Relaxed surfaces of SnCu20Be22Ni4Pb (P4mm)

Miller indices refer to the conventional cell with roughly a = 3.7 Å, c = 36.2 Å. A slab's termination, or an adsorbate's site, needn't be the most stable one. Unless it was free, the lattice is the bulk crystal's, which may come from another functional.

A (001) slab (22 Be, 20 Cu, 4 Ni, 1 Pb and 1 Sn atoms), relaxed in r2SCAN with the first 38 atoms held:
48
Lattice="3.6983 0 0 0 3.6983 0 0 0 48.7204" pbc="T T F"
Cu 1.849 0 11.984
Cu 0 1.849 11.984
Be 0 0 13.363
Be 1.849 1.849 13.36
Cu 1.849 0 14.759
Cu 0 1.849 14.759
Be 0 0 16.148
Be 1.849 1.849 16.143
Cu 1.849 0 17.515
Cu 0 1.849 17.515
Be 0 0 18.903
Be 1.849 1.849 18.903
Cu 1.849 0 20.304
Cu 0 1.849 20.304
Be 0 0 21.701
Be 1.849 1.849 21.701
Ni 1.849 0 22.975
Ni 0 1.849 22.975
Be 0 0 24.266
Be 1.849 1.849 24.266
Ni 1.849 0 25.56
Ni 0 1.849 25.56
Be 0 0 26.832
Be 1.849 1.849 26.832
Cu 1.849 0 28.228
Cu 0 1.849 28.228
Be 0 0 29.628
Be 1.849 1.849 29.629
Cu 1.849 0 31.012
Cu 0 1.849 31.012
Be 0 0 32.384
Be 1.849 1.849 32.381
Cu 1.849 0 33.77
Cu 0 1.849 33.77
Be 0 0 35.163
Be 1.849 1.849 35.162
Cu 1.849 0 36.536
Cu 0 1.849 36.536
Sn 0 0 7.249
Cu 1.849 0 9.239
Cu 0 1.849 9.239
Be 0 0 10.6
Be 1.849 1.849 10.632
Be 0 0 37.885
Be 1.849 1.849 37.924
Cu 1.849 0 39.277
Cu 0 1.849 39.277
Pb 1.849 1.849 41.413

A (101) slab (66 Be, 60 Cu, 12 Ni, 3 Pb and 3 Sn atoms), relaxed in r2SCAN with the first 60 atoms held:
144
Lattice="3.6983 0 0 0 36.6589 0 0 0 26.6521" pbc="T T F"
Be 0 23.105 11.108
Cu 0 5.365 11.168
Cu 1.849 24.482 11.248
Be 1.849 6.734 11.307
Cu 0 8.126 11.448
Be 0 25.847 11.386
Cu 1.849 27.227 11.526
Be 1.849 9.503 11.588
Cu 0 10.868 11.726
Be 0 28.612 11.667
Cu 1.849 29.978 11.805
Be 1.849 12.249 11.866
Be 0 31.348 11.944
Cu 0 13.643 12.007
Be 1.849 15.032 12.148
Cu 1.849 32.721 12.083
Ni 0 16.3 12.277
Be 1.849 17.585 12.407
Sn 0 0.429 12.526
Ni 0 18.872 12.538
Cu 1.849 2.431 12.729
Be 1.849 20.137 12.666
Cu 0 21.526 12.807
Be 0 3.823 12.87
Be 1.849 22.919 12.948
Cu 1.849 5.178 13.008
Be 0 6.55 13.147
Cu 0 24.296 13.088
Be 1.849 25.658 13.226
Cu 1.849 7.939 13.288
Be 0 9.321 13.428
Cu 0 27.04 13.366
Be 1.849 28.424 13.506
Cu 1.849 10.681 13.566
Cu 0 29.792 13.645
Be 0 12.062 13.706
Cu 1.849 13.456 13.847
Be 1.849 31.157 13.783
Cu 0 32.535 13.923
Be 0 14.845 13.988
Ni 1.849 16.113 14.116
Pb 1.849 34.741 14.147
Be 0 17.398 14.247
Ni 1.849 18.685 14.377
Be 0 19.951 14.506
Cu 0 2.245 14.569
Cu 1.849 21.339 14.646
Be 1.849 3.633 14.71
Cu 0 4.992 14.847
Be 0 22.732 14.788
Cu 1.849 24.109 14.927
Be 1.849 6.361 14.986
Cu 0 7.753 15.127
Be 0 25.474 15.066
Cu 1.849 26.853 15.206
Be 1.849 9.13 15.267
Be 0 28.239 15.346
Cu 0 10.495 15.405
Be 1.849 11.875 15.545
Cu 1.849 29.605 15.485
Cu 0 3.211 7.347
Be 1.849 4.523 7.441
Cu 0 5.832 7.493
Be 1.849 7.15 7.644
Cu 0 8.515 7.766
Be 1.849 9.899 7.942
Cu 0 11.268 8.049
Be 1.849 12.614 8.241
Cu 0 14.053 8.351
Be 1.849 15.473 8.47
Ni 0 16.678 8.71
Be 1.849 17.962 8.728
Sn 0 0.865 8.903
Ni 0 19.228 8.969
Be 1.849 20.455 8.977
Cu 1.849 2.833 9.051
Be 0 4.28 9.219
Cu 0 21.875 9.155
Be 1.849 23.288 9.309
Cu 1.849 5.626 9.371
Be 0 6.957 9.443
Cu 0 24.654 9.424
Cu 1.849 8.321 9.623
Be 1.849 26.027 9.576
Be 0 9.709 9.701
Cu 0 27.417 9.706
Be 1.849 28.789 9.848
Cu 1.849 11.058 9.911
Be 0 12.445 9.987
Cu 0 30.133 9.98
Be 1.849 31.471 10.144
Cu 1.849 13.855 10.169
Be 0 15.237 10.314
Cu 0 32.807 10.302
Pb 1.849 34.995 10.385
Ni 1.849 16.49 10.475
Be 0 17.772 10.598
Ni 1.849 19.051 10.734
Be 0 20.307 10.831
Cu 0 2.64 10.888
Be 1.849 4.02 11.02
Cu 1.849 21.692 10.967
Be 0 30.961 15.632
Cu 0 13.29 15.685
Be 1.849 14.675 15.821
Cu 1.849 32.335 15.767
Ni 0 15.933 15.92
Be 1.849 17.211 16.055
Ni 0 18.495 16.18
Sn 0 0.207 16.32
Be 1.849 19.745 16.342
Cu 1.849 2.164 16.374
Be 0 3.508 16.516
Cu 0 21.124 16.485
Cu 1.849 4.837 16.672
Be 1.849 22.535 16.671
Cu 0 23.919 16.743
Be 0 6.185 16.8
Cu 1.849 7.561 16.946
Be 1.849 25.268 16.956
Cu 0 26.658 17.031
Be 0 8.951 17.077
Cu 1.849 10.325 17.228
Be 1.849 28.011 17.209
Be 0 11.693 17.341
Cu 0 29.345 17.28
Be 1.849 30.701 17.434
Cu 1.849 13.107 17.496
Cu 0 32.135 17.598
Be 0 14.525 17.676
Ni 1.849 15.753 17.684
Pb 1.849 34.295 17.755
Be 0 17.02 17.926
Ni 1.849 18.302 17.943
Be 0 19.507 18.186
Cu 1.849 20.925 18.305
Be 0 22.364 18.411
Cu 1.849 23.711 18.608
Be 0 25.078 18.71
Cu 1.849 26.462 18.892
Be 0 27.822 19.014
Cu 1.849 29.134 19.155
Be 0 30.459 19.206
Cu 1.849 31.752 19.306

A (102) slab (66 Be, 60 Cu, 12 Ni, 3 Pb and 3 Sn atoms), relaxed in r2SCAN with the first 86 atoms held:
144
Lattice="3.6983 0 0 0 37.2143 0 0 0 29.4578" pbc="T T F"
Be 0 14.624 11.502
Cu 0 24.117 11.541
Be 1.849 6.082 11.657
Ni 1.849 15.873 11.756
Be 1.849 25.459 11.813
Cu 0 7.453 11.935
Be 0 17.138 12.012
Cu 0 26.82 12.089
Be 1.849 8.81 12.21
Sn 0 36.902 12.247
Ni 1.849 18.407 12.269
Be 1.849 28.184 12.366
Cu 0 10.154 12.483
Be 0 19.653 12.522
Cu 1.849 1.66 12.647
Cu 0 29.531 12.639
Be 1.849 11.514 12.758
Cu 1.849 21.021 12.8
Be 0 3.031 12.925
Be 1.849 30.875 12.911
Cu 0 12.888 13.037
Be 0 22.393 13.078
Cu 1.849 4.366 13.196
Cu 0 32.233 13.187
Be 1.849 14.257 13.315
Cu 1.849 23.749 13.353
Be 0 5.717 13.47
Ni 0 15.505 13.568
Be 0 25.094 13.626
Pb 1.849 34.406 13.627
Cu 1.849 7.086 13.747
Be 1.849 16.771 13.824
Cu 1.849 26.453 13.901
Be 0 8.447 14.023
Ni 0 18.039 14.082
Be 0 27.818 14.178
Cu 1.849 9.787 14.295
Be 1.849 19.285 14.334
Cu 0 1.292 14.459
Cu 1.849 29.163 14.451
Be 0 11.147 14.571
Cu 0 20.653 14.612
Be 1.849 2.66 14.736
Be 0 30.513 14.725
Cu 1.849 12.52 14.849
Be 1.849 22.026 14.89
Cu 0 3.998 15.008
Cu 1.849 31.865 14.999
Be 0 13.889 15.127
Cu 0 23.382 15.165
Be 1.849 5.347 15.281
Ni 1.849 15.138 15.38
Be 1.849 24.724 15.437
Cu 0 6.718 15.559
Be 0 16.403 15.637
Cu 0 26.085 15.713
Be 1.849 8.075 15.834
Ni 1.849 17.671 15.894
Sn 0 36.166 15.871
Be 1.849 27.449 15.99
Cu 0 9.419 16.107
Be 0 18.918 16.147
Cu 1.849 0.925 16.271
Cu 0 28.796 16.263
Be 1.849 10.779 16.383
Cu 1.849 20.286 16.424
Be 0 2.296 16.549
Be 1.849 30.14 16.536
Cu 0 12.153 16.661
Be 0 21.658 16.702
Cu 1.849 3.631 16.82
Cu 0 31.498 16.811
Be 1.849 13.522 16.939
Cu 1.849 23.014 16.977
Be 0 4.982 17.094
Ni 0 14.77 17.192
Be 0 24.359 17.25
Pb 1.849 33.671 17.252
Cu 1.849 6.351 17.372
Be 1.849 16.036 17.449
Cu 1.849 25.718 17.526
Be 0 7.712 17.648
Ni 0 17.304 17.706
Be 0 27.083 17.802
Cu 1.849 9.052 17.919
Be 1.849 18.55 17.959
Cu 0 3.09 7.33
Be 1.849 4.378 7.529
Cu 0 5.627 7.762
Be 1.849 6.908 8.031
Cu 0 8.224 8.311
Sn 0 0.649 8.609
Be 1.849 9.575 8.628
Cu 0 10.927 8.862
Cu 1.849 2.54 8.988
Be 1.849 12.242 9.173
Be 0 3.875 9.342
Cu 0 13.655 9.428
Cu 1.849 5.195 9.608
Be 1.849 15.047 9.673
Be 0 6.508 9.829
Ni 0 16.227 10.034
Cu 1.849 7.827 10.137
Be 1.849 17.514 10.181
Be 0 9.211 10.355
Ni 0 18.761 10.547
Cu 1.849 10.54 10.698
Be 1.849 19.987 10.683
Cu 0 2.081 10.829
Be 0 11.898 10.907
Cu 0 21.375 11.007
Be 1.849 3.436 11.1
Cu 1.849 13.278 11.226
Be 1.849 22.766 11.302
Cu 0 4.772 11.404
Cu 1.849 28.39 18.057
Be 0 10.406 18.157
Cu 0 19.896 18.237
Be 0 29.729 18.351
Cu 1.849 11.798 18.451
Be 1.849 21.272 18.554
Cu 1.849 31.063 18.629
Be 0 13.186 18.774
Cu 0 22.628 18.762
Ni 1.849 14.413 18.914
Be 1.849 23.959 19.109
Be 0 15.663 19.28
Cu 0 25.34 19.322
Ni 1.849 16.947 19.427
Be 1.849 26.655 19.635
Be 0 18.126 19.79
Cu 0 27.976 19.852
Cu 1.849 19.518 20.037
Be 1.849 29.288 20.12
Be 0 20.927 20.29
Cu 0 30.618 20.464
Cu 1.849 22.241 20.601
Be 0 23.596 20.831
Pb 1.849 32.647 20.87
Cu 1.849 24.944 21.153
Be 0 26.259 21.428
Cu 1.849 27.54 21.7
Be 0 28.787 21.937
Cu 1.849 30.074 22.124

A (100) slab (66 Be, 60 Cu, 12 Ni, 3 Pb and 3 Sn atoms), relaxed in r2SCAN with the first 48 atoms held:
144
Lattice="3.6983 0 0 0 36.4719 0 0 0 23.6656" pbc="T T F"
Sn 0 1.181 10.908
Cu 1.849 3.194 10.908
Be 0 4.593 10.908
Cu 1.849 5.955 10.908
Be 0 7.334 10.908
Cu 1.849 8.73 10.908
Be 0 10.119 10.908
Cu 1.849 11.486 10.908
Be 0 12.874 10.908
Cu 1.849 14.275 10.908
Be 0 15.671 10.908
Ni 1.849 16.946 10.908
Be 0 18.237 10.908
Ni 1.849 19.531 10.908
Be 0 20.803 10.908
Cu 1.849 22.199 10.908
Be 0 23.599 10.908
Cu 1.849 24.983 10.908
Be 0 26.355 10.908
Cu 1.849 27.741 10.908
Be 0 29.134 10.908
Cu 1.849 30.507 10.908
Be 0 31.884 10.908
Cu 1.849 33.264 10.908
Cu 0 3.194 12.757
Be 1.849 4.589 12.757
Cu 0 5.955 12.757
Be 1.849 7.331 12.757
Cu 0 8.73 12.757
Be 1.849 10.114 12.757
Cu 0 11.486 12.757
Be 1.849 12.874 12.757
Cu 0 14.275 12.757
Be 1.849 15.672 12.757
Ni 0 16.946 12.757
Be 1.849 18.237 12.757
Ni 0 19.531 12.757
Be 1.849 20.803 12.757
Cu 0 22.199 12.757
Be 1.849 23.599 12.757
Cu 0 24.983 12.757
Be 1.849 26.352 12.757
Cu 0 27.741 12.757
Be 1.849 29.133 12.757
Cu 0 30.507 12.757
Be 1.849 31.879 12.757
Cu 0 33.264 12.757
Pb 1.849 35.481 12.757
Cu 1.849 6.001 7.224
Be 0 7.352 7.239
Cu 1.849 8.729 7.203
Cu 1.849 11.512 7.209
Cu 1.849 14.312 7.229
Be 0 15.734 7.202
Be 0 18.235 7.211
Be 0 20.735 7.201
Cu 1.849 22.156 7.226
Cu 1.849 24.952 7.21
Cu 1.849 27.728 7.209
Be 0 29.085 7.228
Cu 1.849 30.409 7.21
Sn 0 1.318 7.318
Cu 1.849 3.322 7.314
Be 0 4.678 7.287
Be 0 10.131 7.255
Be 0 12.87 7.266
Ni 1.849 16.954 7.321
Ni 1.849 19.513 7.323
Be 0 23.599 7.262
Be 0 26.331 7.252
Be 0 31.721 7.273
Cu 1.849 33.001 7.3
Pb 1.849 35.42 8.9
Be 1.849 7.363 9.031
Be 1.849 10.12 9.007
Be 1.849 12.876 9.02
Be 1.849 23.589 9.019
Be 1.849 26.341 9.012
Be 1.849 29.097 9.042
Cu 0 33.233 9.044
Cu 0 3.25 9.103
Be 1.849 4.655 9.068
Cu 0 6.002 9.099
Cu 0 8.736 9.074
Cu 0 11.492 9.085
Cu 0 14.296 9.06
Be 1.849 15.687 9.063
Ni 0 16.948 9.097
Be 1.849 18.234 9.091
Ni 0 19.524 9.097
Be 1.849 20.785 9.061
Cu 0 22.173 9.057
Cu 0 24.977 9.085
Cu 0 27.728 9.078
Cu 0 30.437 9.099
Be 1.849 31.791 9.087
Cu 1.849 3.226 14.628
Be 0 4.681 14.579
Cu 1.849 6.023 14.568
Be 0 7.363 14.623
Cu 1.849 8.745 14.587
Cu 1.849 11.493 14.58
Be 0 12.883 14.639
Cu 1.849 14.299 14.608
Be 0 15.688 14.6
Ni 1.849 16.952 14.569
Be 0 18.239 14.574
Ni 1.849 19.527 14.569
Be 0 20.787 14.604
Cu 1.849 22.178 14.607
Be 0 23.595 14.649
Cu 1.849 24.979 14.581
Cu 1.849 27.734 14.593
Be 0 29.099 14.635
Cu 1.849 30.462 14.568
Be 0 31.818 14.581
Cu 1.849 33.243 14.571
Sn 0 1.239 14.735
Be 0 10.129 14.651
Be 0 26.349 14.663
Ni 0 16.957 16.341
Ni 0 19.517 16.345
Cu 0 33.141 16.323
Cu 0 3.46 16.37
Be 1.849 4.754 16.404
Be 1.849 7.379 16.431
Be 1.849 10.139 16.415
Be 1.849 12.87 16.403
Cu 0 14.314 16.435
Cu 0 22.159 16.44
Be 1.849 23.603 16.402
Be 1.849 26.342 16.411
Be 1.849 29.117 16.429
Cu 0 30.468 16.432
Be 1.849 31.803 16.369
Pb 1.849 35.35 16.377
Cu 0 6.049 16.459
Cu 0 8.74 16.452
Cu 0 11.52 16.451
Be 1.849 15.736 16.464
Be 1.849 18.238 16.456
Be 1.849 20.736 16.464
Cu 0 24.957 16.459
Cu 0 27.742 16.465

A (101) slab (66 Be, 60 Cu, 12 Ni, 3 Pb and 3 Sn atoms, net moment 0.1 μB), relaxed in r2SCAN with the first 53 atoms held:
144
Lattice="3.6983 0 0 0 36.6589 0 0 0 25.3279" pbc="T T F"
Be 1.849 15.032 10.631
Ni 0 16.3 10.759
Be 1.849 17.585 10.889
Sn 0 0.429 11.008
Ni 0 18.872 11.02
Be 1.849 20.137 11.148
Cu 1.849 2.431 11.211
Cu 0 21.526 11.289
Be 0 3.823 11.353
Be 1.849 22.919 11.43
Cu 1.849 5.178 11.49
Be 0 6.55 11.629
Cu 0 24.296 11.57
Be 1.849 25.658 11.708
Cu 1.849 7.939 11.77
Cu 0 27.04 11.848
Be 0 9.321 11.91
Cu 1.849 10.681 12.048
Be 1.849 28.424 11.989
Cu 0 29.792 12.127
Be 0 12.062 12.188
Cu 1.849 13.456 12.329
Be 1.849 31.157 12.266
Cu 0 32.535 12.405
Be 0 14.845 12.47
Ni 1.849 16.113 12.599
Pb 1.849 34.741 12.629
Be 0 17.398 12.729
Ni 1.849 18.685 12.86
Be 0 19.951 12.988
Cu 0 2.245 13.051
Cu 1.849 21.339 13.129
Be 1.849 3.633 13.192
Cu 0 4.992 13.33
Be 0 22.732 13.27
Cu 1.849 24.109 13.41
Be 1.849 6.361 13.469
Be 0 25.474 13.548
Cu 0 7.753 13.61
Be 1.849 9.13 13.749
Cu 1.849 26.853 13.688
Be 0 28.239 13.828
Cu 0 10.495 13.888
Be 1.849 11.875 14.028
Cu 1.849 29.605 13.967
Be 0 30.975 14.106
Cu 0 13.27 14.169
Cu 1.849 32.348 14.245
Be 1.849 14.659 14.31
Ni 0 15.927 14.439
Be 1.849 17.211 14.569
Sn 0 0.056 14.688
Ni 0 18.499 14.699
Sn 0 0.895 7.43
Be 1.849 18.054 7.432
Ni 0 19.367 7.503
Be 1.849 20.53 7.457
Cu 0 21.93 7.629
Cu 1.849 2.888 7.667
Be 0 4.257 7.764
Cu 1.849 5.58 7.828
Be 1.849 23.298 7.792
Cu 0 24.663 7.889
Be 0 6.931 7.989
Cu 1.849 8.31 8.087
Be 1.849 26.03 8.063
Cu 0 27.406 8.157
Be 0 9.69 8.267
Be 1.849 28.78 8.344
Cu 1.849 11.064 8.365
Cu 0 30.128 8.456
Be 0 12.421 8.561
Cu 1.849 13.848 8.654
Be 0 15.255 8.746
Be 1.849 31.443 8.668
Cu 0 32.792 8.828
Be 0 17.68 8.921
Pb 1.849 35.071 8.916
Ni 1.849 16.454 8.979
Ni 1.849 19.045 9.245
Cu 0 2.65 9.425
Be 0 20.352 9.354
Be 1.849 4.057 9.529
Cu 1.849 21.709 9.457
Be 0 23.118 9.563
Cu 0 5.4 9.696
Be 1.849 6.765 9.758
Cu 1.849 24.485 9.751
Be 0 25.858 9.825
Cu 0 8.129 9.949
Be 1.849 9.507 10.027
Cu 1.849 27.221 10.027
Be 0 28.588 10.107
Cu 0 10.867 10.229
Be 1.849 12.252 10.306
Cu 1.849 29.929 10.327
Be 0 31.289 10.434
Cu 0 13.656 10.487
Cu 1.849 32.715 10.59
Be 1.849 19.744 14.85
Cu 1.849 2.05 14.87
Be 0 3.525 15.012
Cu 0 21.142 14.955
Cu 1.849 4.868 15.133
Be 1.849 22.546 15.148
Cu 0 23.919 15.222
Be 0 6.201 15.341
Cu 1.849 7.57 15.432
Be 1.849 25.272 15.435
Cu 0 26.662 15.511
Be 0 8.941 15.631
Cu 1.849 10.311 15.702
Be 1.849 28.011 15.691
Cu 0 29.355 15.756
Be 0 11.665 15.878
Be 1.849 30.701 15.913
Cu 1.849 13.057 15.964
Be 0 14.482 16.136
Cu 0 32.109 16.092
Ni 1.849 15.789 16.278
Pb 1.849 34.244 16.288
Be 0 17.052 16.426
Ni 1.849 18.334 16.484
Cu 0 2.081 16.62
Be 0 19.558 16.674
Be 1.849 3.386 16.788
Cu 1.849 20.955 16.793
Be 0 22.366 16.899
Cu 0 4.682 17.011
Be 1.849 6.018 17.123
Cu 1.849 23.715 17.091
Be 0 25.078 17.188
Cu 0 7.383 17.296
Be 1.849 8.771 17.394
Cu 1.849 26.461 17.378
Be 0 27.829 17.489
Cu 0 10.135 17.561
Cu 1.849 29.128 17.638
Be 1.849 11.49 17.657
Be 0 30.435 17.708
Cu 0 12.853 17.806
Cu 1.849 31.728 17.803
Be 1.849 14.254 17.887
Ni 0 15.442 17.964

A (103) slab (66 Be, 60 Cu, 12 Ni, 3 Pb and 3 Sn atoms), relaxed in r2SCAN with the first 54 atoms held:
144
Lattice="3.6983 0 0 0 38.1221 0 0 0 24.9405" pbc="T T F"
Cu 1.849 7.276 10.59
Be 0 19.903 10.566
Cu 0 1.441 10.748
Cu 1.849 32.9 10.654
Be 1.849 14.455 10.842
Cu 0 27.079 10.816
Be 0 8.604 10.994
Cu 1.849 21.238 10.972
Be 1.849 2.776 11.154
Ni 0 15.674 11.212
Be 1.849 28.41 11.221
Cu 1.849 9.913 11.392
Be 0 22.577 11.38
Cu 0 4.083 11.552
Be 1.849 16.91 11.588
Cu 0 29.724 11.621
Be 0 11.24 11.796
Cu 1.849 23.901 11.782
Sn 0 37.099 11.931
Be 1.849 5.399 11.952
Ni 0 18.148 11.965
Be 1.849 31.037 12.02
Cu 1.849 12.581 12.204
Be 0 25.214 12.182
Be 1.849 19.364 12.335
Cu 0 6.738 12.359
Cu 0 32.362 12.423
Cu 1.849 0.903 12.517
Be 0 13.917 12.611
Cu 1.849 26.54 12.585
Cu 0 20.699 12.741
Be 1.849 8.062 12.762
Be 0 2.241 12.924
Ni 1.849 15.136 12.981
Be 0 27.873 12.99
Be 1.849 22.04 13.149
Pb 1.849 34.484 13.069
Cu 0 9.374 13.162
Cu 1.849 3.544 13.321
Be 0 16.371 13.357
Cu 1.849 29.186 13.39
Be 1.849 10.702 13.565
Cu 0 23.363 13.551
Be 0 4.863 13.722
Ni 1.849 17.609 13.734
Be 0 30.504 13.791
Be 1.849 24.673 13.95
Cu 0 12.043 13.973
Cu 1.849 6.2 14.129
Be 0 18.826 14.104
Cu 1.849 31.824 14.192
Cu 0 0.365 14.286
Be 1.849 13.379 14.38
Cu 0 26.002 14.354
Cu 0 2.7 7.388
Cu 0 28.324 7.417
Be 1.849 15.735 7.468
Cu 1.849 22.451 7.588
Be 1.849 3.972 7.723
Be 0 9.802 7.652
Be 1.849 29.599 7.767
Cu 1.849 11.114 7.927
Ni 0 16.839 7.851
Cu 0 5.23 8.041
Be 1.849 18.047 8.032
Be 0 23.719 7.952
Cu 0 30.819 8.116
Cu 1.849 24.993 8.233
Be 0 12.311 8.272
Be 1.849 6.512 8.406
Sn 0 0.09 8.465
Ni 0 19.208 8.527
Be 1.849 32.039 8.519
Cu 1.849 13.641 8.648
Be 0 26.261 8.644
Cu 0 7.781 8.8
Be 1.849 20.382 8.751
Be 0 14.963 8.941
Cu 1.849 27.563 8.931
Cu 0 33.311 8.943
Cu 1.849 2.003 8.988
Be 1.849 9.094 8.965
Cu 0 21.713 9.112
Be 0 3.382 9.437
Pb 1.849 35.436 9.369
Ni 1.849 16.186 9.49
Be 0 28.948 9.481
Be 1.849 23.149 9.641
Cu 0 10.438 9.69
Cu 1.849 4.675 9.831
Be 0 17.468 9.88
Cu 1.849 30.245 9.908
Be 1.849 11.801 10.053
Cu 0 24.461 10.055
Be 0 5.961 10.184
Ni 1.849 18.683 10.221
Be 0 31.538 10.265
Cu 0 13.147 10.423
Be 1.849 25.768 10.394
Be 0 7.508 14.543
Cu 1.849 20.133 14.523
Be 1.849 1.732 14.685
Ni 0 14.599 14.725
Be 1.849 27.306 14.757
Cu 1.849 8.813 14.89
Be 0 21.477 14.895
Cu 0 3.016 15.033
Be 1.849 15.815 15.067
Cu 0 28.593 15.109
Be 0 10.134 15.301
Cu 1.849 22.839 15.255
Be 1.849 4.324 15.457
Ni 0 17.096 15.456
Be 1.849 29.896 15.506
Sn 0 36.174 15.684
Cu 1.849 11.569 15.831
Cu 0 31.267 15.949
Cu 0 5.718 16.011
Be 1.849 18.317 16.008
Be 0 24.179 15.976
Cu 1.849 38.077 16.032
Cu 1.849 25.493 16.147
Be 0 12.899 16.191
Be 1.849 7.014 16.301
Cu 0 19.637 16.299
Be 0 1.233 16.435
Ni 1.849 14.075 16.418
Be 0 26.756 16.541
Pb 1.849 33.362 16.519
Cu 0 8.288 16.706
Be 1.849 20.968 16.673
Cu 1.849 2.453 16.826
Be 0 15.235 16.913
Cu 1.849 28.036 16.896
Be 1.849 9.565 16.989
Cu 0 22.162 17.021
Ni 1.849 16.442 17.098
Be 0 3.678 17.168
Be 0 29.31 17.214
Be 1.849 23.474 17.294
Cu 0 10.83 17.354
Cu 1.849 4.953 17.521
Be 0 17.548 17.477
Cu 1.849 30.564 17.551
